Relaxed structures from a DFT study of an O vacancy near the interface of amorphous Al2O3 on amorphous InGaZnO4

They can include metastable forms and reference structures, such as a clean host or a free molecule. Learned potentials proposed many of the starting structures, and made any amorphous part.

A periodic cell (Al52Ga20In20O157Zn20, charge +2), relaxed in r2SCAN:
269
Lattice="11 0 0 0 11 0 0 0 25.6374" pbc="T T T"
O 7.567 9.482 0.23
O 0.268 9.912 0.241
Ga 8.301 3.742 0.303
In 2.578 3.946 0.512
Zn 6.931 0.25 0.677
Zn 3.537 0.542 0.678
O 5.693 7.191 0.654
In 9.404 9.084 1.048
Ga 5.696 5.306 1.064
O 8.975 5.319 1.076
In 10.951 6.136 1.145
In 3.575 7.516 1.09
O 1.389 7.718 1.138
O 5.845 3.232 1.171
O 3.844 5.383 1.349
O 9.088 2.657 1.61
Zn 10.993 2.892 1.634
O 0.412 0.966 1.744
O 3.08 2.188 1.671
O 3.328 9.847 1.651
Zn 1.452 9.641 1.835
O 0.933 4.476 2.181
O 5.833 0.286 2.377
O 9.636 7.532 2.528
O 8.794 10.589 2.481
Ga 5.788 2.121 2.563
O 6.406 5.572 2.857
Zn 8.453 5.798 2.921
Ga 10.367 0.307 3.084
O 4.303 7.72 3.099
Ga 2.843 2.017 3.468
Zn 8.861 2.883 3.503
O 0.395 9.727 3.503
In 4.261 9.903 3.534
O 1.056 6.721 3.722
O 7.151 2.127 3.822
O 4.596 2.704 3.887
Zn 4.974 4.714 3.929
Ga 1.338 4.883 3.971
Ga 10.723 7.973 3.959
In 7.376 10.929 4.121
O 9.378 4.559 4.249
O 2.918 0.401 4.324
Zn 2.875 7.13 4.262
In 6.049 7.337 4.271
O 1.636 3.028 4.371
O 10.113 1.461 4.499
O 6.018 9.404 4.511
O 3.213 5.205 4.588
O 7.935 6.916 5.014
Zn 1.557 10.134 5.051
O 2.955 8.83 5.15
Ga 5.768 2.461 5.454
O 6.177 4.279 5.515
O 8.741 10.077 5.515
Zn 0.136 2.962 5.651
O 10.66 8.148 5.763
O 6.629 0.938 5.934
O 0.861 4.931 5.927
In 8.308 5.011 5.945
O 5.087 6.834 6.125
In 2.803 4.085 6.394
In 9.8 0.537 6.489
O 4.176 2.387 6.562
In 8.67 8.244 6.58
Zn 0.292 6.57 6.724
O 0.871 10.744 6.784
Zn 2.777 0.934 6.917
In 3.911 8.294 6.924
O 9.765 2.619 7.04
O 1.537 2.541 7.166
Zn 5.698 5.361 7.286
O 4.237 10.395 7.279
O 9.406 6.328 7.399
O 1.759 7.707 7.638
In 6.411 10.836 7.628
O 7.466 4.397 7.766
O 7.071 8.849 7.845
Ga 0.86 9.323 7.988
O 4.044 4.511 8.117
O 8.461 0.413 8.156
In 8.113 2.541 8.508
Ga 4.393 2.643 8.496
O 6.079 1.85 8.614
O 10.163 9.066 8.688
In 0.24 3.049 8.754
O 3.3 1.143 9.016
Zn 8.543 5.5 9.012
O 4.213 8.336 9.053
Ga 3.905 10.257 9.148
O 5.979 6.077 9.207
O 2.024 9.751 9.472
O 10.919 1.135 9.553
Zn 2.268 7.515 9.551
In 6.304 8.097 9.621
O 9.456 3.808 9.662
Zn 1.645 0.591 10.027
O 1.682 3.888 10.001
O 5.621 10.412 9.991
In 9.352 10.914 10.02
Ga 4.647 5.159 10.055
O 8.322 7.044 10.236
Ga 9.992 7.887 10.16
O 4.535 3.302 10.376
O 0.504 6.906 10.408
Zn 6.047 1.459 10.546
O 8.029 1.501 10.581
O 3.268 6.317 10.672
Ga 2.853 3.001 11.197
O 9.716 9.341 11.331
In 1.073 5.239 11.589
O 2.224 1.353 11.677
In 9.207 2.772 11.729
Ga 4.363 7.142 11.945
O 5.514 5.716 11.955
Zn 7.601 6.195 11.953
O 5.752 8.425 11.96
Zn 5.534 10.338 12.158
O 5.241 1.191 12.262
O 0.018 3.498 12.288
O 8.192 4.476 12.415
O 2.789 4.247 12.537
O 10.123 0.939 12.732
Ga 0.932 1.248 12.98
Ga 9.715 8.955 13.134
O 8.25 7.727 13.178
O 3.29 7.665 13.275
Zn 4.394 4.666 13.391
O 0.437 8.212 13.476
O 0.365 5.579 13.575
Ga 2.097 9.03 13.557
Ga 5.981 1.954 13.727
O 7.824 2.113 13.744
Ga 6.686 8.372 13.84
O 1.622 10.746 13.892
O 5.92 3.761 14.046
O 6.362 10.159 14.048
Al 0.064 3.919 14.098
Al 7.786 4.013 14.066
O 0.966 2.404 14.359
Al 0.505 6.874 14.678
O 9.499 9.9 14.658
In 9.351 1.027 14.8
O 9.429 3.709 14.87
O 7.476 5.57 15.006
O 4.143 5.698 15.206
O 5.689 7.588 15.22
O 3.082 9.184 15.182
Al 3.678 7.5 15.34
O 5.344 1.395 15.399
O 1.998 6.734 15.545
Al 2.001 10.461 15.729
Al 6.229 10.884 15.679
O 3.11 3.394 15.788
Al 5.833 5.649 15.786
O 10.182 7.206 15.754
O 0.706 4.268 15.966
Al 2.467 5.033 16.018
Al 1.428 2.518 16.087
Al 8.579 6.48 16.123
O 7.855 0.275 16.243
Al 9.827 8.975 16.179
O 2.311 1.027 16.325
O 8.133 8.258 16.317
Al 4.604 2.722 16.416
O 0.495 9.69 16.363
O 10.549 1.853 16.508
Al 9.756 3.51 16.692
O 5.728 4.096 16.762
O 5.514 9.716 16.774
Al 6.497 8.202 16.957
O 8.894 5.088 17.195
O 8.039 2.765 17.257
O 6.672 6.377 17.328
O 3.943 7.633 17.282
Al 7.25 4.281 17.646
O 2.738 10.163 17.682
Al 7.885 1.11 17.799
O 2.497 5.226 17.791
Al 4.187 9.289 17.858
O 4.305 1.947 17.952
O 1.548 2.599 18.047
Al 0.997 9.587 18.078
Al 2.648 1.072 18.172
Al 2.728 6.859 18.356
O 10.313 3.501 18.488
O 1.365 7.942 18.53
O 10.153 9.089 18.465
O 6.463 0.493 18.645
Al 10.882 1.778 18.633
Al 1.163 4.306 18.643
O 6.722 8.471 18.72
O 0.879 0.207 18.817
O 9.319 0.798 18.766
O 0.114 5.736 18.86
Al 9.454 5.033 19.202
Al 7.193 6.758 19.16
Al 10.689 7.422 19.242
O 7.447 4.74 19.337
O 8.937 6.826 19.28
Al 5.119 1.499 19.491
O 4.538 9.326 19.634
Al 9.468 10.275 19.644
Al 6.368 9.945 19.811
O 3.335 0.88 19.898
O 3.446 6.724 19.955
O 1.879 4.244 20.338
O 0.449 1.914 20.433
O 5.932 6.374 20.353
O 5.992 2.789 20.46
O 7.989 10.144 20.508
Al 0.97 0.196 20.714
Al 6.137 4.61 20.807
Al 4.836 7.75 20.76
O 2.058 9.749 20.832
O 5.564 0.336 20.887
O 9.761 4.714 20.931
O 0.102 7.474 20.969
Al 3.749 10.457 20.961
Al 2.942 5.468 21.082
O 10.45 10.34 21.06
Al 1.29 2.997 21.474
O 6.193 8.768 21.46
O 4.37 4.561 21.647
Al 6.598 1.65 21.832
Al 0.043 5.787 21.809
Al 1.651 8.172 21.768
O 3.603 8.248 22.011
Al 7.583 9.607 22.146
O 1.809 6.284 22.16
O 8.263 2.338 22.253
O 7.184 4.852 22.304
Al 8.871 4.193 22.39
O 0.989 0.464 22.524
O 2.678 2.455 22.505
O 0.424 3.977 22.628
O 3.857 10.93 22.766
Al 4.131 3.36 22.93
Al 10.6 10.235 22.863
O 6.982 0.098 23.011
O 9.058 9.076 22.991
O 5.6 2.386 23.134
O 9.775 5.942 23.082
Al 2.455 0.85 23.309
O 0.76 8.853 23.27
O 5.021 6.444 23.594
Al 4.141 7.915 23.641
Al 6.575 5.762 23.708
Al 5.341 10.836 23.749
Al 9.274 7.461 23.767
Al 8.707 1.722 23.873
O 9.998 0.527 24.185
O 9.317 3.54 24.206
O 7.575 7.169 24.197
Al 0.106 3.931 24.329
O 5.358 9.129 24.251
O 4.054 3.474 24.697
O 2.831 8.064 24.781
O 2.139 0.524 24.969
Al 5.712 2.648 25.024
Al 1.043 8.398 25.011
O 6.69 4.609 25.095
O 5.194 0.81 25.246
O 7.502 1.955 25.183
O 1.007 5.145 25.209
O 10.268 7.66 25.229
Al 6.553 8.226 25.203
O 0.587 2.574 25.346
Al 0.434 0.743 25.503

A periodic cell (Al52Ga20In20O157Zn20), relaxed in r2SCAN:
269
Lattice="11 0 0 0 11 0 0 0 25.6374" pbc="T T T"
O 7.581 9.5 0.205
O 0.286 9.931 0.223
Ga 8.296 3.778 0.311
In 2.57 3.961 0.504
O 5.692 7.197 0.627
Zn 6.975 0.275 0.7
Zn 3.559 0.555 0.694
In 9.418 9.105 1.044
Ga 5.69 5.313 1.068
O 8.963 5.355 1.079
In 3.572 7.532 1.088
O 1.39 7.737 1.122
O 5.847 3.246 1.159
In 10.951 6.157 1.169
O 3.837 5.402 1.309
O 9.091 2.683 1.588
Zn 10.994 2.905 1.645
O 3.341 9.834 1.609
O 0.409 0.981 1.733
O 3.081 2.212 1.651
Zn 1.463 9.657 1.841
O 0.944 4.488 2.163
O 5.824 0.31 2.343
O 8.789 10.634 2.426
O 9.648 7.561 2.518
Ga 5.788 2.142 2.563
O 6.394 5.566 2.844
Zn 8.447 5.835 2.95
Ga 10.364 0.317 3.082
O 4.288 7.715 3.09
Ga 2.831 2.038 3.452
Zn 8.863 2.896 3.497
O 0.396 9.744 3.492
In 4.259 9.899 3.515
O 1.058 6.736 3.684
O 7.158 2.137 3.801
O 4.585 2.714 3.877
Zn 4.976 4.726 3.955
Ga 1.329 4.895 3.967
Ga 10.73 7.989 3.963
In 7.372 10.946 4.103
O 2.897 0.387 4.218
O 9.399 4.57 4.23
O 1.608 3.033 4.345
Zn 2.872 7.139 4.289
In 6.038 7.337 4.28
O 6.031 9.401 4.45
O 10.102 1.487 4.472
O 3.202 5.21 4.577
O 7.946 6.896 4.966
Zn 1.573 10.166 5.057
O 2.965 8.849 5.15
Ga 5.721 2.465 5.47
O 6.171 4.272 5.518
O 8.761 10.086 5.454
Zn 0.116 2.992 5.647
O 10.667 8.158 5.763
O 6.546 0.91 5.884
O 0.85 4.956 5.902
In 8.327 4.996 5.947
O 5.064 6.84 6.12
In 2.783 4.123 6.414
In 9.789 0.555 6.468
O 4.127 2.4 6.563
In 8.658 8.255 6.551
Zn 0.288 6.581 6.752
O 0.867 10.767 6.785
Zn 2.711 0.953 7.001
O 9.73 2.652 7.019
In 3.9 8.309 6.955
O 1.498 2.577 7.164
Zn 5.703 5.386 7.294
O 4.184 10.419 7.321
O 9.4 6.334 7.383
O 1.757 7.708 7.648
In 6.364 10.856 7.618
O 7.452 4.421 7.77
O 7.025 8.858 7.781
Ga 0.842 9.325 7.979
O 8.423 0.434 8.114
O 4.039 4.529 8.129
In 8.09 2.558 8.505
Ga 4.372 2.656 8.5
O 6.053 1.858 8.593
O 10.139 9.062 8.679
In 0.222 3.062 8.767
O 3.241 1.191 9.048
Zn 8.544 5.52 9.006
O 4.206 8.358 9.096
O 5.975 6.098 9.215
Ga 3.869 10.282 9.2
O 1.987 9.764 9.483
O 10.844 1.178 9.63
Zn 2.269 7.551 9.579
In 6.336 8.128 9.611
O 9.442 3.828 9.665
O 1.697 3.865 10.014
Ga 4.64 5.174 10.046
In 9.276 10.883 9.979
Zn 1.569 0.583 10.052
O 5.55 10.481 10.066
Ga 10.011 7.89 10.17
O 8.345 7.038 10.255
O 4.554 3.312 10.384
O 0.529 6.914 10.433
Zn 6.021 1.498 10.562
O 8 1.522 10.583
O 3.257 6.311 10.699
Ga 2.873 2.965 11.195
O 9.776 9.355 11.341
In 1.13 5.244 11.588
O 2.209 1.332 11.695
In 9.226 2.788 11.686
Zn 7.601 6.194 11.947
Ga 4.357 7.173 11.946
O 5.521 5.748 11.979
O 5.705 8.475 12.048
Zn 5.451 10.396 12.173
O 5.202 1.265 12.307
O 0.02 3.527 12.29
O 8.193 4.471 12.432
O 2.809 4.203 12.549
O 10.114 0.995 12.793
Ga 0.93 1.26 13.004
Ga 9.711 8.941 13.126
O 8.236 7.735 13.2
O 3.274 7.621 13.319
Zn 4.415 4.685 13.356
O 0.447 8.223 13.51
Ga 2.114 9.041 13.54
O 0.451 5.573 13.609
Ga 5.962 1.992 13.768
O 7.799 2.133 13.815
Ga 6.647 8.402 13.807
O 1.605 10.748 13.919
O 5.918 3.807 14.107
Al 0.075 3.924 14.084
Al 7.804 4.014 14.082
O 6.36 10.194 14.071
O 0.997 2.433 14.375
O 9.496 9.907 14.646
Al 0.534 6.883 14.693
In 9.339 1.037 14.813
O 9.456 3.73 14.88
O 7.497 5.562 15.036
O 4.136 5.698 15.229
O 5.7 7.59 15.235
O 3.08 9.189 15.194
Al 3.679 7.499 15.337
O 5.347 1.414 15.446
O 1.998 6.745 15.609
O 10.188 7.205 15.747
Al 1.985 10.457 15.734
Al 6.238 10.9 15.694
O 3.108 3.395 15.83
Al 5.836 5.627 15.77
O 0.702 4.266 16.036
Al 2.475 5.038 16.043
Al 1.434 2.52 16.107
Al 8.588 6.488 16.135
Al 9.827 8.974 16.134
O 7.867 0.277 16.269
O 2.301 1.019 16.346
O 8.154 8.262 16.358
O 0.479 9.691 16.391
O 10.561 1.859 16.531
Al 4.605 2.733 16.451
Al 9.801 3.539 16.694
O 5.726 4.102 16.801
O 5.521 9.727 16.787
Al 6.495 8.199 16.947
O 8.92 5.105 17.217
O 8.057 2.783 17.262
O 6.688 6.372 17.337
O 3.959 7.639 17.296
Al 7.268 4.3 17.645
O 2.735 10.16 17.708
Al 7.894 1.13 17.81
O 2.516 5.227 17.819
Al 4.192 9.295 17.86
O 4.297 1.946 17.979
O 1.558 2.599 18.073
Al 0.991 9.588 18.105
Al 2.643 1.066 18.191
Al 2.739 6.868 18.359
O 10.326 3.511 18.506
O 1.373 7.941 18.546
O 10.179 9.098 18.541
Al 10.887 1.788 18.637
Al 1.166 4.313 18.644
O 6.471 0.507 18.655
O 6.723 8.475 18.72
O 0.88 0.217 18.834
O 9.323 0.815 18.787
O 0.12 5.747 18.877
Al 9.461 5.04 19.212
Al 7.2 6.768 19.156
O 7.46 4.739 19.345
O 8.941 6.831 19.305
Al 10.694 7.432 19.264
Al 5.119 1.496 19.507
O 4.545 9.332 19.639
Al 9.476 10.296 19.67
Al 6.374 9.949 19.809
O 3.331 0.874 19.922
O 3.456 6.737 19.964
O 1.881 4.257 20.345
O 5.938 6.376 20.346
O 0.452 1.927 20.448
O 5.999 2.789 20.464
O 7.99 10.153 20.515
Al 0.977 0.213 20.728
Al 6.148 4.613 20.8
Al 4.848 7.755 20.761
O 2.046 9.751 20.833
O 5.569 0.335 20.894
O 9.772 4.715 20.942
O 0.105 7.477 20.99
Al 3.746 10.44 20.977
Al 2.95 5.476 21.082
O 10.447 10.378 21.089
Al 1.298 3.011 21.481
O 6.207 8.765 21.459
O 4.377 4.561 21.632
Al 6.606 1.65 21.837
Al 0.056 5.791 21.821
Al 1.652 8.183 21.776
O 3.615 8.289 22.003
O 1.828 6.3 22.164
Al 7.587 9.614 22.152
O 8.269 2.346 22.254
O 7.187 4.862 22.299
Al 8.87 4.206 22.394
O 1.009 0.476 22.536
O 2.69 2.467 22.5
O 0.447 4.001 22.637
O 3.864 10.94 22.772
Al 4.143 3.37 22.925
Al 10.608 10.255 22.883
O 6.982 0.103 23.009
O 9.064 9.088 22.994
O 5.608 2.398 23.129
O 9.777 5.955 23.082
Al 2.472 0.87 23.319
O 0.766 8.867 23.27
O 5.021 6.455 23.539
Al 4.147 7.928 23.634
Al 6.573 5.777 23.701
Al 9.276 7.473 23.77
Al 5.348 10.845 23.759
Al 8.72 1.748 23.881
O 10.005 0.548 24.183
O 9.32 3.561 24.195
O 7.573 7.184 24.182
O 5.365 9.135 24.244
Al 0.106 3.956 24.335
O 4.058 3.489 24.685
O 2.833 8.063 24.762
O 2.157 0.554 24.976
Al 5.716 2.656 25.023
Al 1.049 8.407 25.012
O 6.691 4.624 25.08
O 5.201 0.827 25.238
O 7.507 1.97 25.175
O 0.998 5.176 25.206
O 10.271 7.678 25.223
Al 6.563 8.243 25.203
O 0.591 2.594 25.338
Al 0.451 0.763 25.51

A periodic cell (Al52Ga20In20O157Zn20), relaxed in r2SCAN:
269
Lattice="11 0 0 0 11 0 0 0 25.6374" pbc="T T T"
O 7.612 9.468 0.232
O 0.318 9.911 0.243
Ga 8.329 3.768 0.318
In 2.602 3.94 0.485
Zn 6.965 0.244 0.653
Zn 3.58 0.534 0.688
O 5.758 7.165 0.688
Ga 5.719 5.272 1.096
O 8.999 5.327 1.147
In 3.607 7.503 1.08
O 1.418 7.711 1.118
In 9.451 9.073 1.071
O 5.869 3.206 1.177
In 10.977 6.142 1.158
O 3.865 5.378 1.298
O 3.103 2.2 1.642
O 9.113 2.651 1.582
Zn 0.016 2.887 1.638
O 3.391 9.802 1.589
O 0.458 0.971 1.746
Zn 1.517 9.623 1.844
O 0.97 4.47 2.164
O 5.859 0.283 2.321
O 8.881 10.582 2.475
Ga 5.83 2.105 2.589
O 9.712 7.54 2.578
O 6.436 5.473 2.889
Zn 8.553 5.786 3.046
Ga 10.448 0.289 3.109
O 4.314 7.691 3.077
Ga 2.838 2.016 3.436
Zn 8.853 2.852 3.474
O 0.491 9.729 3.529
In 4.355 9.859 3.483
O 1.155 6.751 3.7
O 7.189 2.052 3.846
O 4.602 2.67 3.897
Ga 1.422 4.896 3.925
Ga 10.831 7.987 3.998
O 2.978 0.34 4.135
Zn 5.054 4.661 4.054
In 7.431 10.899 4.09
In 6.128 7.271 4.176
O 9.435 4.46 4.312
Zn 2.965 7.131 4.34
O 6.163 9.301 4.313
O 1.661 3.017 4.398
O 10.146 1.478 4.478
O 3.257 5.176 4.576
O 7.992 6.768 5.009
Zn 1.737 10.154 5.052
O 3.081 8.809 5.264
Ga 5.592 2.321 5.526
O 8.76 10.1 5.538
Zn 10.936 3.162 5.558
O 6.198 4.079 5.644
O 6.274 0.688 5.808
O 0.858 4.986 5.823
O 10.735 8.169 5.827
O 5.119 6.743 5.974
In 8.314 4.83 6.067
In 2.711 4.072 6.375
In 9.766 0.659 6.466
In 8.684 8.199 6.54
O 3.977 2.313 6.631
O 0.892 10.79 6.727
Zn 0.302 6.527 6.768
O 9.377 2.856 6.854
Zn 2.394 1.087 7.126
In 3.937 8.013 7.073
O 1.244 2.68 7.168
Zn 5.645 5.383 7.24
O 9.445 6.25 7.391
O 4.35 9.971 7.6
In 6.392 10.741 7.603
O 1.794 7.621 7.695
Ga 0.811 9.254 7.795
O 7.181 8.819 7.894
O 7.261 4.616 8.042
O 8.391 0.519 8.086
O 3.997 4.56 8.051
In 7.963 2.627 8.536
Ga 4.355 2.691 8.546
O 5.982 1.776 8.626
O 10.149 9.056 8.628
In 0.203 3.109 8.905
O 5.023 6.924 8.904
O 3.176 1.163 9.008
Zn 8.692 5.525 9.058
Ga 3.808 10.383 9.309
O 10.895 1.099 9.442
O 2.004 9.679 9.357
O 9.399 3.793 9.68
Zn 1.898 7.64 9.705
In 6.436 8.245 9.772
In 9.278 10.924 9.934
O 1.695 3.955 10.028
Ga 4.375 5.403 9.956
O 5.526 10.296 10.04
Zn 1.516 0.446 10.133
Ga 9.867 7.941 10.141
O 8.207 7.042 10.222
O 4.457 3.469 10.301
O 0.259 6.822 10.408
Zn 6.081 1.269 10.578
O 8.009 1.532 10.569
O 3.003 6.501 10.731
Ga 2.866 3.027 11.213
O 9.726 9.386 11.317
O 2.135 1.4 11.641
O 5.377 5.898 11.618
In 1.133 5.311 11.65
In 9.15 2.809 11.777
O 3.399 9.318 11.778
Ga 4.229 7.477 11.898
Zn 7.465 6.25 11.968
O 5.923 8.411 12.031
O 5.157 1.239 12.239
O 10.948 3.619 12.276
Zn 5.051 10.299 12.335
O 8.144 4.553 12.409
O 2.815 4.25 12.554
O 10.107 1.033 12.768
Ga 0.933 1.244 13.029
Ga 9.811 8.929 13.12
O 8.325 7.726 13.223
Zn 4.393 4.942 13.298
Ga 2.322 9.08 13.295
O 0.576 8.252 13.406
O 3.342 7.299 13.471
Ga 5.904 2.064 13.666
O 7.766 2.181 13.733
O 0.517 5.598 13.659
Ga 6.732 8.437 13.805
O 5.877 3.888 13.95
O 1.577 10.731 13.865
Al 0.068 3.957 14.081
Al 7.765 4.06 14.055
O 6.276 10.197 14.05
O 1.012 2.477 14.337
O 9.519 9.918 14.624
Al 0.648 6.973 14.66
In 9.308 1.057 14.786
O 9.438 3.74 14.847
O 7.496 5.571 15.038
O 3.144 9.204 15.065
O 5.76 7.593 15.23
O 4.158 5.675 15.323
Al 3.688 7.483 15.299
O 5.337 1.463 15.359
Al 1.984 10.426 15.61
O 2.011 6.758 15.705
O 10.235 7.236 15.655
Al 6.197 10.934 15.654
O 3.093 3.383 15.832
Al 5.85 5.67 15.816
Al 1.436 2.499 16.081
O 0.684 4.245 16.061
Al 2.487 5.036 16.06
Al 8.662 6.488 16.063
Al 9.86 8.974 16.113
O 7.836 0.314 16.214
O 2.282 0.976 16.299
Al 4.613 2.75 16.416
O 8.197 8.242 16.354
O 0.522 9.654 16.351
O 10.56 1.85 16.483
Al 9.838 3.55 16.671
O 5.777 4.08 16.757
O 5.553 9.747 16.781
Al 6.527 8.206 16.929
O 8.953 5.126 17.189
O 8.097 2.793 17.251
O 3.989 7.653 17.284
O 6.678 6.37 17.362
Al 7.304 4.311 17.622
O 2.772 10.152 17.7
Al 7.917 1.137 17.778
O 2.542 5.203 17.836
O 4.325 1.922 17.93
Al 4.227 9.296 17.85
Al 2.665 1.037 18.141
O 1.569 2.566 18.052
Al 1.032 9.576 18.061
Al 2.763 6.864 18.326
O 10.347 3.5 18.496
O 1.4 7.938 18.547
O 10.202 9.085 18.502
O 6.506 0.515 18.646
Al 10.91 1.772 18.627
Al 1.182 4.292 18.632
O 6.757 8.486 18.707
O 0.897 0.19 18.82
O 9.345 0.795 18.751
O 0.145 5.736 18.879
Al 7.227 6.773 19.143
Al 9.484 5.036 19.206
O 7.494 4.732 19.331
O 8.968 6.829 19.312
Al 10.723 7.427 19.254
Al 5.144 1.502 19.476
O 4.577 9.332 19.636
Al 9.506 10.279 19.642
Al 6.405 9.955 19.793
O 3.359 0.88 19.889
O 3.483 6.727 19.938
O 1.904 4.23 20.336
O 5.975 6.377 20.348
O 0.472 1.904 20.436
O 6.02 2.791 20.454
O 8.022 10.15 20.504
Al 1.004 0.188 20.709
Al 4.869 7.751 20.742
Al 6.181 4.613 20.791
O 2.097 9.744 20.845
O 5.592 0.341 20.878
O 9.793 4.707 20.937
Al 3.784 10.464 20.946
O 0.133 7.474 20.985
Al 2.973 5.463 21.052
O 10.476 10.349 21.069
Al 1.321 2.986 21.471
O 6.226 8.764 21.459
O 4.403 4.565 21.63
Al 6.627 1.646 21.825
Al 0.077 5.781 21.803
Al 1.69 8.163 21.77
O 3.642 8.22 22.01
O 1.845 6.269 22.147
Al 7.615 9.602 22.137
O 8.297 2.331 22.255
O 7.217 4.847 22.304
Al 8.902 4.187 22.389
O 1.03 0.461 22.524
O 2.719 2.45 22.495
O 0.453 3.962 22.63
O 3.892 10.915 22.757
Al 4.171 3.363 22.915
Al 10.636 10.236 22.866
O 7.003 0.085 23.001
O 9.088 9.072 22.988
O 5.64 2.397 23.123
O 9.813 5.941 23.085
Al 2.498 0.847 23.305
O 0.792 8.849 23.271
O 5.054 6.416 23.619
Al 4.178 7.889 23.638
Al 6.612 5.746 23.72
Al 5.372 10.805 23.744
Al 9.306 7.46 23.766
Al 8.743 1.725 23.881
O 10.034 0.527 24.184
O 9.34 3.546 24.21
O 7.61 7.155 24.198
Al 0.13 3.93 24.328
O 5.395 9.101 24.259
O 4.09 3.468 24.681
O 2.861 8.04 24.763
O 2.181 0.534 24.965
Al 5.742 2.63 25.02
Al 1.078 8.394 25.012
O 6.734 4.596 25.106
O 5.216 0.8 25.218
O 7.527 1.939 25.173
O 1.02 5.149 25.204
O 10.292 7.662 25.232
Al 6.595 8.205 25.222
O 0.613 2.573 25.342
Al 0.479 0.739 25.51
